Relaxed surfaces of Al8SiO14 (Pmc21)

Miller indices refer to the conventional cell with roughly a = 3.0 Å, b = 7.8 Å, c = 23.3 Å. A slab's termination, or an adsorbate's site, needn't be the most stable one. Unless it was free, the lattice is the bulk crystal's, which may come from another functional.

A (102) slab (64 Al, 112 O and 8 Si atoms), relaxed in r2SCAN with the first 68 atoms held:
184
Lattice="7.688 0 0 0 23.729 0 0 0 24.9879" pbc="T T F"
O 7.313 9.196 10.368
O 0.375 21.06 10.368
O 5.226 4.415 10.662
O 2.462 16.28 10.662
O 2.433 4.947 10.798
Al 6.883 5.098 10.837
O 4.075 11.047 10.841
O 5.255 16.812 10.798
Al 0.805 16.962 10.837
O 3.613 22.912 10.841
Al 3.963 5.735 11
Al 3.724 17.6 11
Al 5.625 0.045 11.061
Al 2.063 11.909 11.061
O 7.286 0.803 11.255
O 6.45 6.757 11.261
O 0.402 12.667 11.255
O 1.238 18.621 11.261
O 3.39 2.606 11.716
O 4.298 14.47 11.716
O 5.054 8.754 11.771
O 2.634 20.619 11.771
Al 1.77 3.572 11.963
Al 0.023 9.634 11.996
Al 5.918 15.437 11.963
Al 7.665 21.498 11.996
O 0.046 4.362 12.165
Si 4.815 10.284 12.162
O 1.559 10.417 12.196
O 7.642 16.226 12.165
Si 2.873 22.149 12.162
O 6.129 22.282 12.196
O 6.303 10.963 12.336
O 1.385 22.828 12.336
Al 0.486 0.677 12.739
O 5.038 0.653 12.733
O 4.234 6.27 12.652
O 2.65 12.518 12.733
Al 7.202 12.542 12.739
O 3.454 18.134 12.652
Al 5.797 7.283 12.911
Al 1.891 19.147 12.911
O 1.22 2.144 13.114
Al 4.294 2.195 13.127
O 6.468 14.009 13.114
Al 3.394 14.059 13.127
O 7.313 8.469 13.214
O 0.375 20.333 13.214
O 5.226 3.688 13.508
O 2.462 15.552 13.508
O 2.433 4.22 13.644
O 5.255 16.085 13.644
Al 6.883 4.37 13.683
O 4.075 10.32 13.687
Al 0.805 16.235 13.683
O 3.613 22.184 13.687
Al 3.963 5.008 13.846
Al 3.724 16.872 13.846
Al 2.063 11.182 13.908
Al 5.625 23.047 13.908
O 7.286 0.076 14.101
O 6.45 6.029 14.107
O 0.402 11.94 14.101
O 1.238 17.894 14.107
O 3.39 1.878 14.562
O 5.054 8.027 14.617
O 4.298 13.743 14.562
O 2.634 19.891 14.617
O 7.548 4.348 6.86
O 4.427 7.82 6.894
O 0.139 16.212 6.86
O 3.261 19.684 6.894
O 5.054 2.506 7.11
O 2.633 14.37 7.11
Al 6.738 2.919 7.212
Al 0.95 14.784 7.212
O 7.107 9.807 7.408
O 0.581 21.672 7.408
Al 5.802 8.674 7.509
Al 1.886 20.538 7.509
Al 4.011 3.907 7.605
Al 3.677 15.771 7.605
O 5.202 5.182 7.699
O 2.486 17.047 7.699
O 2.712 5.239 7.837
O 4.976 17.104 7.837
Al 6.911 5.649 7.917
Al 0.777 17.514 7.917
Al 3.995 6.552 7.985
Al 3.692 18.416 7.985
O 7.157 1.55 8.194
O 3.832 11.766 8.227
O 0.531 13.415 8.194
O 3.856 23.63 8.227
Al 5.412 0.732 8.435
O 6.581 7.323 8.422
Al 2.276 12.597 8.435
O 1.107 19.187 8.422
O 3.249 3.133 8.934
O 4.439 14.997 8.934
O 5.045 9.439 9.032
Al 7.614 10.318 8.98
O 2.643 21.304 9.032
Al 0.074 22.182 8.98
Al 1.79 4.303 9.264
O 0.115 5.091 9.332
Si 4.769 11.029 9.281
O 1.423 11.208 9.304
Al 5.898 16.167 9.264
O 7.573 16.956 9.332
Si 2.919 22.894 9.281
O 6.265 23.072 9.304
O 6.294 11.699 9.368
O 1.394 23.563 9.368
O 4.232 6.937 9.723
O 3.456 18.802 9.723
Al 0.409 1.333 9.766
Al 7.279 13.197 9.766
O 5.154 1.477 10.005
O 2.534 13.342 10.005
Al 5.812 8.01 10.117
Al 1.876 19.874 10.117
O 1.097 2.855 10.183
O 6.591 14.719 10.183
Al 4.289 2.926 10.319
Al 3.399 14.79 10.319
Al 1.783 2.872 14.751
Al 5.905 14.737 14.751
Al 7.634 9.005 14.873
O 1.58 9.626 14.939
Si 4.875 9.593 14.949
Al 0.054 20.869 14.873
Si 2.813 21.457 14.949
O 6.108 21.49 14.939
O 0.069 3.669 15.042
O 6.328 10.351 14.959
O 7.619 15.533 15.042
O 1.36 22.216 14.959
O 4.052 5.509 15.459
O 3.636 17.374 15.459
O 2.776 11.688 15.582
Al 7.211 11.828 15.619
O 4.912 23.553 15.582
Al 0.477 23.692 15.619
O 1.19 1.471 15.822
Al 5.546 6.395 15.834
O 6.498 13.336 15.822
Al 2.142 18.259 15.834
Al 4.118 1.317 16.138
Al 3.57 13.182 16.138
O 5.337 2.591 16.439
O 2.351 14.455 16.439
O 2.701 3.508 16.494
Al 4.356 4.106 16.527
O 7.061 8.474 16.488
O 4.418 9.674 16.514
O 4.987 15.373 16.494
Al 3.332 15.971 16.527
O 0.627 20.339 16.488
O 3.27 21.539 16.514
Al 2.139 10.344 16.551
Al 5.549 22.209 16.551
Al 6.969 3.421 16.665
Al 0.719 15.285 16.665
O 5.998 4.918 16.807
O 1.69 16.782 16.807
O 0.397 11.084 16.913
O 7.291 22.948 16.913
O 4.974 7.233 17.315
O 2.714 19.097 17.315
Al 1.823 2.195 17.377
Si 5.53 8.685 17.398
Al 5.865 14.06 17.377
Si 2.158 20.549 17.398
O 3.142 1.082 17.553
O 4.546 12.946 17.553
O 0.329 2.862 17.901
O 1.845 9.319 17.912
Al 0.159 9.597 17.888
O 7.359 14.726 17.901
O 5.843 21.183 17.912
Al 7.528 21.462 17.888
O 6.257 9.432 18.61
O 1.431 21.297 18.61

A (102) slab (96 Al, 168 O and 12 Si atoms), relaxed in r2SCAN with the first 100 atoms held:
276
Lattice="7.688 0 0 0 23.729 0 0 0 30.6801" pbc="T T F"
O 6.303 10.963 12.336
O 1.385 22.828 12.336
Al 0.486 0.677 12.739
O 5.038 0.653 12.733
O 4.234 6.27 12.652
O 2.65 12.518 12.733
Al 7.202 12.542 12.739
O 3.454 18.134 12.652
Al 5.797 7.283 12.911
Al 1.891 19.147 12.911
O 1.22 2.144 13.114
Al 4.294 2.195 13.127
O 6.468 14.009 13.114
Al 3.394 14.059 13.127
O 7.313 8.469 13.214
O 0.375 20.333 13.214
O 5.226 3.688 13.508
O 2.462 15.552 13.508
O 2.433 4.22 13.644
O 5.255 16.085 13.644
Al 6.883 4.37 13.683
O 4.075 10.32 13.687
Al 0.805 16.235 13.683
O 3.613 22.184 13.687
Al 3.963 5.008 13.846
Al 3.724 16.872 13.846
Al 2.063 11.182 13.908
Al 5.625 23.047 13.908
O 7.286 0.076 14.101
O 6.45 6.029 14.107
O 0.402 11.94 14.101
O 1.238 17.894 14.107
O 3.39 1.878 14.562
O 5.054 8.027 14.617
O 4.298 13.743 14.562
O 2.634 19.891 14.617
Al 1.77 2.845 14.809
Al 0.023 8.906 14.842
Al 5.918 14.709 14.809
Al 7.665 20.771 14.842
O 0.046 3.635 15.011
Si 4.815 9.557 15.008
O 1.559 9.69 15.042
O 7.642 15.499 15.011
Si 2.873 21.421 15.008
O 6.129 21.555 15.042
O 6.303 10.236 15.182
O 1.385 22.101 15.182
O 4.234 5.542 15.498
O 3.454 17.407 15.498
O 2.65 11.79 15.579
Al 7.202 11.814 15.585
Al 0.486 23.679 15.585
O 5.038 23.655 15.579
Al 5.797 6.555 15.757
Al 1.891 18.42 15.757
O 1.22 1.417 15.96
Al 4.294 1.468 15.973
Al 3.394 13.332 15.973
O 6.468 13.281 15.96
O 7.313 7.741 16.06
O 0.375 19.606 16.06
O 5.226 2.961 16.355
O 2.462 14.825 16.355
O 2.433 3.493 16.491
Al 6.883 3.643 16.529
O 4.075 9.593 16.533
O 5.255 15.357 16.491
Al 0.805 15.507 16.529
O 3.613 21.457 16.533
Al 3.963 4.281 16.692
Al 3.724 16.145 16.692
Al 2.063 10.455 16.754
Al 5.625 22.319 16.754
O 0.402 11.213 16.947
O 7.286 23.077 16.947
O 6.45 5.302 16.953
O 1.238 17.166 16.953
O 3.39 1.151 17.408
O 4.298 13.016 17.408
O 5.054 7.299 17.463
O 2.634 19.164 17.463
Al 1.77 2.118 17.655
Al 0.023 8.179 17.688
Al 5.918 13.982 17.655
Al 7.665 20.043 17.688
O 0.046 2.907 17.857
Si 4.815 8.83 17.854
O 1.559 8.963 17.888
O 7.642 14.772 17.857
Si 2.873 20.694 17.854
O 6.129 20.827 17.888
O 6.303 9.509 18.028
O 1.385 21.373 18.028
O 4.234 4.815 18.344
O 3.454 16.68 18.344
O 2.65 11.063 18.425
Al 7.202 11.087 18.431
O 5.038 22.927 18.425
Al 0.486 22.952 18.431
O 7.559 4.371 6.866
O 4.405 7.856 6.874
O 0.129 16.235 6.866
O 3.283 19.72 6.874
O 5.077 2.523 7.167
Al 6.759 2.941 7.23
O 2.611 14.388 7.167
Al 0.929 14.805 7.23
O 7.064 9.859 7.37
O 0.624 21.723 7.37
Al 5.774 8.714 7.49
Al 1.914 20.578 7.49
Al 4.029 3.928 7.644
Al 3.659 15.792 7.644
O 5.209 5.22 7.669
O 2.479 17.084 7.669
O 2.73 5.26 7.871
Al 6.921 5.678 7.912
O 4.958 17.124 7.871
Al 0.767 17.543 7.912
Al 3.998 6.579 7.962
Al 3.69 18.444 7.962
O 7.189 1.572 8.206
O 0.499 13.437 8.206
O 3.793 11.789 8.261
O 3.895 23.654 8.261
O 6.571 7.358 8.396
O 1.117 19.222 8.396
Al 5.438 0.768 8.488
Al 2.25 12.633 8.488
O 3.235 3.128 8.943
Al 7.585 10.371 8.933
O 4.453 14.992 8.943
Al 0.103 22.236 8.933
O 5.02 9.464 9.03
O 2.668 21.328 9.03
Al 1.817 4.344 9.309
O 0.147 5.149 9.332
Si 4.728 11.045 9.306
O 1.39 11.23 9.316
Al 5.871 16.209 9.309
O 7.541 17.014 9.332
Si 2.96 22.91 9.306
O 6.298 23.094 9.316
O 6.25 11.728 9.36
O 1.438 23.592 9.36
Al 0.473 1.369 9.742
O 4.233 6.988 9.696
Al 7.215 13.233 9.742
O 3.455 18.853 9.696
O 5.172 1.485 10.074
Al 5.816 8.023 10.085
O 2.516 13.35 10.074
Al 1.872 19.888 10.085
O 1.092 2.902 10.205
O 6.596 14.766 10.205
Al 4.265 2.929 10.339
O 7.305 9.226 10.293
Al 3.423 14.793 10.339
O 0.383 21.09 10.293
O 5.229 4.431 10.544
O 2.459 16.296 10.544
O 2.487 4.953 10.849
Al 6.896 5.098 10.821
O 5.201 16.818 10.849
Al 0.792 16.962 10.821
O 4.063 11.05 10.889
O 3.625 22.915 10.889
Al 4.015 5.796 10.973
Al 3.673 17.66 10.973
Al 5.714 0.037 11.13
Al 1.974 11.901 11.13
O 7.368 0.81 11.213
O 6.412 6.733 11.242
O 0.32 12.674 11.213
O 1.275 18.597 11.242
O 3.344 2.611 11.737
O 4.344 14.476 11.737
O 5.072 8.744 11.773
O 2.616 20.608 11.773
Al 1.745 3.553 12.025
Al 7.673 9.636 11.953
Al 5.943 15.417 12.025
Al 0.015 21.501 11.953
O 0.044 4.373 12.155
Si 4.813 10.285 12.169
O 1.521 10.425 12.185
O 7.644 16.238 12.155
Si 2.875 22.149 12.169
O 6.167 22.289 12.185
Al 5.808 5.844 18.658
Al 1.88 17.708 18.658
O 1.232 0.688 18.771
O 6.456 12.553 18.771
Al 4.296 0.724 18.866
O 7.349 6.995 18.92
Al 3.392 12.589 18.866
O 0.339 18.859 18.92
O 5.232 2.245 19.232
O 2.456 14.11 19.232
O 2.398 2.754 19.285
O 4.034 8.912 19.313
O 5.289 14.619 19.285
O 3.654 20.777 19.313
Al 6.914 2.929 19.459
Al 3.917 3.531 19.477
Al 0.774 14.794 19.459
Al 3.771 15.396 19.477
Al 2.093 9.721 19.568
Al 5.595 21.585 19.568
O 0.478 10.55 19.797
O 7.21 22.414 19.797
O 6.443 4.6 19.942
O 1.245 16.465 19.942
O 5.092 6.661 20.198
O 2.596 18.526 20.198
O 3.422 0.412 20.322
O 4.266 12.277 20.322
Al 1.789 1.402 20.446
Al 5.899 13.266 20.446
Al 7.629 7.554 20.561
O 1.576 8.171 20.612
Si 4.874 8.196 20.592
O 6.334 8.947 20.619
Al 0.059 19.419 20.561
O 6.112 20.035 20.612
Si 2.814 20.06 20.592
O 1.354 20.811 20.619
O 0.084 2.198 20.791
O 7.604 14.062 20.791
O 4.042 4.004 21.117
O 3.646 15.868 21.117
O 2.808 10.193 21.273
Al 7.259 10.388 21.296
O 4.879 22.058 21.273
Al 0.429 22.253 21.296
O 1.195 0.001 21.511
O 6.493 11.865 21.511
Al 5.533 4.858 21.561
Al 2.155 16.722 21.561
Al 3.564 11.677 21.878
Al 4.124 23.542 21.878
O 5.337 1.087 22.16
O 2.672 2.038 22.195
Al 4.333 2.598 22.194
O 7.056 7.051 22.168
O 4.414 8.217 22.159
Al 2.148 8.853 22.227
O 2.351 12.952 22.16
O 5.016 13.903 22.195
Al 3.355 14.462 22.194
O 0.632 18.916 22.168
O 3.274 20.081 22.159
Al 5.54 20.718 22.227
Al 6.953 1.925 22.406
Al 0.735 13.79 22.406
O 5.956 3.408 22.552
O 0.419 9.633 22.599
O 1.732 15.272 22.552
O 7.269 21.497 22.599
O 4.971 5.786 22.962
Si 5.533 7.239 23.046
O 2.716 17.651 22.962
Si 2.155 19.104 23.046
Al 1.813 0.714 23.078
Al 5.875 12.578 23.078
O 4.557 11.471 23.278
O 3.131 23.336 23.278
O 0.318 1.354 23.626
O 1.833 7.837 23.59
Al 0.152 8.153 23.574
O 7.37 13.219 23.626
O 5.855 19.702 23.59
Al 7.536 20.017 23.574
O 6.237 7.984 24.274
O 1.451 19.849 24.274

A (101) slab (64 Al, 112 O and 8 Si atoms), relaxed in r2SCAN with the first 69 atoms held:
184
Lattice="7.688 0 0 0 23.1771 0 0 0 25.4591" pbc="T T F"
O 3.39 3.599 10.719
Al 3.394 15.139 10.713
O 6.468 15.087 10.706
Al 1.77 4.588 10.845
O 0.046 5.397 10.949
O 2.462 16.667 10.908
O 5.255 17.212 10.978
Al 0.805 17.366 10.997
Al 3.724 18.019 11.081
O 4.234 7.35 11.198
O 1.238 19.064 11.214
Al 5.797 8.387 11.331
O 7.313 9.601 11.486
O 2.634 21.109 11.476
Al 7.665 22.01 11.591
O 4.075 11.496 11.728
Si 2.873 22.676 11.676
O 6.129 22.813 11.693
O 1.385 0.194 11.765
Al 2.063 12.379 11.841
O 0.402 13.155 11.94
Al 0.486 1.81 11.971
O 5.038 1.786 11.968
O 1.22 3.312 12.163
Al 4.294 3.364 12.17
O 4.298 15.001 12.176
Al 5.918 15.991 12.302
O 5.226 4.893 12.365
O 2.433 5.438 12.435
O 7.642 16.799 12.406
Al 6.883 5.591 12.454
Al 3.963 6.244 12.538
O 6.45 7.29 12.671
O 3.454 18.752 12.655
Al 1.891 19.789 12.788
O 5.054 9.335 12.933
O 0.375 21.003 12.943
Al 0.023 10.235 13.048
Si 4.815 10.901 13.133
O 1.559 11.038 13.15
O 6.303 11.597 13.222
O 3.613 22.899 13.185
Al 5.625 0.604 13.298
O 7.286 1.381 13.397
O 2.65 13.188 13.425
Al 7.202 13.213 13.428
O 3.39 3.226 13.633
O 6.468 14.715 13.62
Al 3.394 14.767 13.627
Al 1.77 4.216 13.759
O 2.462 16.295 13.822
O 0.046 5.024 13.863
O 5.255 16.84 13.892
Al 0.805 16.994 13.911
Al 3.724 17.647 13.995
O 4.234 6.978 14.112
O 1.238 18.692 14.128
Al 5.797 8.015 14.245
O 7.313 9.229 14.4
O 2.634 20.737 14.39
Al 7.665 21.638 14.505
O 4.075 11.124 14.642
Si 2.873 22.304 14.59
O 6.129 22.44 14.607
O 1.385 22.999 14.679
Al 2.063 12.007 14.755
Al 0.486 1.438 14.885
O 5.038 1.413 14.882
O 0.402 12.783 14.854
O 0.453 12.11 6.728
O 3.026 19.539 6.769
O 7.352 15.276 7.105
Al 2.095 20.876 7.121
O 0.532 21.489 7.139
O 5.227 10.308 7.197
Al 6.876 11.068 7.243
Si 4.337 11.767 7.263
O 5.777 12.672 7.346
Al 7.351 13.57 7.312
O 7.077 1.732 7.451
O 3.905 0.38 7.576
O 3.226 4.089 7.718
O 2.324 17 7.705
Al 5.519 1.131 7.886
Al 3.484 18.364 7.942
O 0.257 5.744 7.997
O 2.302 14.548 8.036
Al 3.604 15.77 7.961
O 4.83 17.176 8.035
Al 0.928 15.936 8.072
Al 1.762 4.915 8.228
O 4.289 7.791 8.235
O 7.26 9.929 8.513
Al 5.6 8.833 8.574
Al 0.048 22.39 8.558
O 2.721 21.46 8.693
O 1.429 0.517 8.751
Al 0.375 2.115 8.844
Si 2.967 23.118 8.782
O 3.842 11.929 8.983
O 0.302 13.512 8.998
O 6.141 22.993 8.971
Al 4.218 3.807 9.139
Al 2.04 12.946 9.095
O 5.023 2.192 9.196
O 1.156 3.571 9.269
O 5.258 5.274 9.343
O 4.468 15.163 9.319
Al 6.945 5.97 9.402
O 0.042 16.881 9.384
Al 4.036 6.665 9.52
Al 5.898 16.352 9.505
O 2.489 5.812 9.614
O 3.264 19.021 9.609
O 6.471 7.686 9.739
O 0.435 21.333 9.995
O 5.012 9.74 10.065
Al 0.028 10.548 10.084
Al 1.976 20.289 10.052
Si 4.755 11.302 10.234
O 1.499 11.48 10.179
O 6.262 11.958 10.246
O 3.617 0.085 10.332
O 7.343 1.688 10.435
Al 5.674 0.99 10.479
Al 7.144 13.531 10.519
O 2.564 13.649 10.626
O 1.042 3.032 15.002
Al 4.225 2.923 15.117
O 4.251 14.758 15.151
Al 5.951 15.633 15.179
O 5.196 4.408 15.436
Al 6.914 5.047 15.427
O 2.501 5.087 15.402
O 0.01 16.564 15.411
Al 4.072 5.887 15.499
O 6.403 6.754 15.502
O 3.412 18.418 15.562
Al 1.884 19.41 15.6
O 4.983 8.909 15.844
O 1.514 10.622 15.92
O 0.556 20.735 15.882
O 3.701 22.7 15.866
Al 5.686 0.243 16.099
Al 7.637 9.796 16.095
Si 4.748 10.528 16.123
O 6.282 11.162 16.234
O 2.996 2.488 16.279
O 2.659 12.998 16.261
O 7.378 0.862 16.386
Al 1.772 3.89 16.526
Al 7.322 12.741 16.51
O 6.538 14.298 16.481
O 5.263 16.597 16.645
Al 3.402 14.562 16.719
O 0.042 4.389 16.895
Al 5.85 7.658 16.929
O 2.437 16.153 16.939
Al 3.757 17.422 17.03
Al 0.766 16.902 17.078
O 4.505 6.378 17.217
O 1.225 18.786 17.198
O 7.179 8.662 17.327
O 3.779 10.832 17.349
Al 2.174 11.624 17.287
Si 3.491 22.584 17.542
Al 1.01 20.727 17.633
O 2.748 21.183 17.696
O 5.04 23.024 17.735
O 0.639 12.208 17.831
Al 5.971 15.395 17.804
Al 3.491 2.329 17.929
O 5.153 2.878 17.867
Al 0.524 0.628 18.044
O 2.58 0.7 18.12
O 4.449 14.58 18.131
O 2.881 4.064 18.156
Al 4.543 4.807 18.203
Al 6.836 3.517 18.293
O 7.41 16.234 18.275
O 0.307 22.122 18.355
O 3.833 18.321 18.498
O 0.248 2.218 18.657
O 6.029 4.889 19.048

A (103) slab (64 Al, 112 O and 8 Si atoms), relaxed in r2SCAN with the first 78 atoms held:
184
Lattice="7.688 0 0 0 24.6214 0 0 0 26.184" pbc="T T F"
O 6.468 14.903 10.931
O 3.454 19.054 10.95
Si 2.873 23.098 10.927
O 3.39 2.687 10.968
O 6.45 6.862 10.995
Al 3.394 14.952 10.95
O 6.129 23.227 10.976
O 4.075 11.173 11.074
O 1.385 23.753 11.178
Al 1.77 3.618 11.325
Al 1.891 20.03 11.324
Al 2.063 12.003 11.393
O 2.462 16.391 11.502
O 0.046 4.379 11.616
O 5.054 8.787 11.733
O 0.402 12.734 11.673
O 5.255 16.904 11.698
O 5.038 0.629 11.752
Al 0.486 0.653 11.761
Al 0.805 17.048 11.754
O 0.375 21.173 11.762
Al 3.724 17.663 11.989
Al 0.023 9.635 12.058
O 1.22 2.067 12.303
Al 4.294 2.115 12.322
O 4.234 6.218 12.321
Si 4.815 10.262 12.298
O 1.559 10.39 12.348
O 4.298 14.471 12.339
O 1.238 18.647 12.367
O 3.613 22.958 12.446
O 6.303 10.916 12.549
Al 5.797 7.194 12.695
Al 5.918 15.403 12.696
Al 5.625 23.788 12.764
O 5.226 3.554 12.873
O 7.642 16.164 12.988
O 7.286 24.519 13.044
O 2.433 4.067 13.07
Al 6.883 4.212 13.125
O 7.313 8.337 13.133
O 2.65 12.414 13.123
Al 7.202 12.438 13.132
O 2.634 20.572 13.105
Al 3.963 4.826 13.361
Al 7.665 21.42 13.429
O 3.39 1.635 13.71
O 6.45 5.811 13.738
Al 3.394 13.9 13.693
O 6.468 13.851 13.674
O 3.454 18.003 13.693
Si 2.873 22.047 13.67
O 6.129 22.175 13.719
O 4.075 10.121 13.817
O 1.385 22.701 13.921
Al 1.77 2.567 14.068
Al 2.063 10.952 14.136
Al 1.891 18.979 14.067
O 2.462 15.339 14.245
O 0.046 3.328 14.359
O 0.402 11.683 14.416
O 5.255 15.852 14.441
O 5.054 7.736 14.476
Al 0.805 15.997 14.497
O 0.375 20.122 14.505
Al 0.486 24.223 14.504
O 5.038 24.199 14.495
Al 3.724 16.611 14.732
Al 0.023 8.583 14.801
O 1.22 1.015 15.046
Si 4.815 9.21 15.041
Al 4.294 1.064 15.065
O 4.234 5.166 15.064
O 1.559 9.339 15.091
O 4.298 13.42 15.082
O 1.238 17.596 15.11
O 3.613 21.906 15.189
O 6.303 9.865 15.292
O 3.902 0.352 7.135
O 7.217 1.146 7.426
O 2.677 14.402 7.628
Al 5.473 0.872 7.659
O 2.676 22.606 7.718
Si 3.015 24.093 8.127
O 3.201 3.872 8.177
O 3.386 20.056 8.207
Al 3.204 15.824 8.28
Al 7.665 23.956 8.281
O 1.57 0.236 8.392
O 2.505 17.432 8.527
O 5.927 23.949 8.469
O 3.651 12.007 8.553
Al 2.127 13.07 8.747
Al 2.183 21.198 8.682
Al 0.517 1.706 8.821
O 0.262 5.434 8.827
O 0.486 13.796 8.824
Al 1.781 4.613 8.876
O 5.359 17.81 9.004
O 0.427 22.36 8.951
O 5.126 1.751 9.138
O 5.538 9.988 9.05
Al 1.036 18.124 9.144
Al 3.936 18.761 9.147
Al 4.219 3.282 9.467
O 4.361 7.361 9.516
Al 7.325 10.759 9.475
Si 4.726 11.368 9.484
O 1.122 3.058 9.598
O 1.249 11.436 9.565
O 4.313 15.539 9.568
O 1.147 19.772 9.575
O 6.177 12.166 9.77
O 3.645 23.989 9.784
O 5.265 4.638 10.031
Al 5.567 0.157 10.107
O 7.39 0.757 10.145
Al 5.697 8.307 10.063
Al 5.871 16.476 10.08
O 0.035 17.155 10.148
Al 6.947 5.311 10.236
Al 7.296 13.544 10.263
O 2.513 5.117 10.442
O 7.369 9.278 10.408
O 2.644 21.591 10.443
Al 4.069 5.981 10.512
O 2.602 13.493 10.481
Al 7.661 22.461 10.637
Al 5.631 22.693 15.333
Al 5.803 6.168 15.436
Al 5.851 14.405 15.489
O 5.244 2.345 15.842
Al 7.173 11.438 15.841
O 7.591 15.194 15.809
O 7.114 23.75 15.784
O 2.56 3.007 15.854
Al 6.955 2.979 15.864
O 2.774 11.33 15.913
O 7.337 7.262 15.953
O 3.227 0.296 16.243
Al 4.08 3.846 16.172
Al 0.08 20.333 16.312
O 6.407 4.55 16.428
O 6.392 12.807 16.399
O 3.403 17.111 16.385
O 4.004 9.109 16.524
Al 3.498 12.857 16.589
O 2.914 19.875 16.588
O 6.428 21.583 16.609
Al 1.912 1.558 16.674
Al 1.999 9.899 16.709
Si 2.886 21.451 16.714
O 1.249 21.814 16.789
Al 1.737 17.883 16.862
O 2.25 14.083 17.019
O 0.191 2.049 17.102
O 4.953 6.663 17.061
O 0.513 10.817 17.075
O 4.839 14.944 17.055
Al 7.611 22.923 17.239
Al 3.232 15.579 17.297
O 0.452 19.004 17.266
Al 0.635 14.849 17.431
Al 7.541 7.313 17.742
Si 4.705 8.084 17.725
O 3.582 22.601 17.682
Al 3.693 24.367 17.819
O 4.322 3.935 17.941
O 1.624 16.346 17.854
O 1.064 8.678 18.023
O 4.368 12.584 18.077
O 5.228 0.543 18.238
Al 6.128 4.538 18.193
O 6.223 8.613 18.158
Al 6.116 12.832 18.243
Al 6.941 1.107 18.295
O 2.883 1.389 18.369
Al 7.393 10.008 18.403
O 0.108 24.197 18.389
Al 4.491 2.234 18.489
O 7.143 5.873 18.645
O 7.282 14.09 18.551
O 6.199 2.727 18.94
O 6.57 11.311 19.068

A (010) slab (32 Al, 56 O and 4 Si atoms), relaxed in r2SCAN with the first 66 atoms held:
92
Lattice="2.9376 0 0 0 22.9902 0 0 0 33.4445" pbc="T T F"
O 0 22.232 11.319
O 0 10.173 11.493
O 0 14.515 11.64
O 0 7.03 11.658
Al 0 16.227 12.073
Al 0 8.544 12.392
O 1.469 12.373 12.503
O 1.469 20.285 12.476
O 1.469 5.116 12.833
Al 0 0.051 12.855
Al 0 11.546 12.901
O 1.469 16.611 12.924
O 1.469 0.878 13.253
O 1.469 8.79 13.28
Al 0 20.039 13.364
Al 0 4.732 13.684
O 0 3.02 14.117
O 0 18.525 14.098
O 0 21.668 14.263
O 0 10.737 14.437
Al 1.469 17.426 14.648
Al 1.469 2.102 14.769
Al 1.469 9.572 14.942
O 0 5.437 15.34
O 0 16.382 15.311
O 0 0.958 15.512
O 0 8.569 15.529
Si 0 22.369 15.751
O 1.469 3.147 16.332
Al 0 6.978 16.272
O 1.469 18.424 16.268
O 1.469 21.957 16.491
Al 0 4.074 16.603
Al 0 15.569 16.842
O 1.469 10.462 16.954
O 1.469 14.642 17.112
O 1.469 6.929 17.176
Al 0 18.473 17.173
Si 0 10.874 17.694
O 0 12.453 17.932
O 0 20.064 17.916
O 0 4.887 18.133
O 0 16.932 18.105
Al 1.469 21.067 18.503
Al 1.469 13.597 18.675
Al 1.469 5.931 18.796
O 0 22.232 19.007
O 0 10.173 19.181
O 0 7.03 19.346
O 0 14.515 19.328
Al 0 16.227 19.761
Al 0 8.544 20.08
O 1.469 12.373 20.191
O 1.469 20.285 20.164
Al 0 0.051 20.543
O 1.469 5.116 20.521
Al 0 11.546 20.589
O 1.469 16.611 20.612
O 1.469 0.878 20.941
O 1.469 8.79 20.968
Al 0 20.039 21.052
Al 0 4.732 21.371
O 0 3.02 21.805
O 0 18.525 21.786
O 0 21.668 21.951
O 0 10.737 22.125
Al 1.469 17.198 7.053
O 0 16.293 7.656
O 1.469 18.413 8.442
O 1.469 10.487 9.307
Al 0 15.507 9.283
O 1.469 14.622 9.43
Al 0 18.518 9.421
Si 0 10.844 9.999
O 0 20.125 10.135
O 0 12.459 10.261
O 0 16.989 10.384
Al 1.469 21.084 10.88
Al 1.469 13.504 11.007
Al 1.469 2.009 22.437
Al 1.469 9.589 22.565
O 0 5.494 23.061
O 0 0.964 23.183
O 0 8.63 23.31
Si 0 22.339 23.446
O 1.469 3.127 24.014
Al 0 7.023 24.024
O 1.469 21.982 24.138
Al 0 4.012 24.161
O 1.469 6.918 25.002
O 0 4.798 25.788
Al 1.469 5.703 26.391
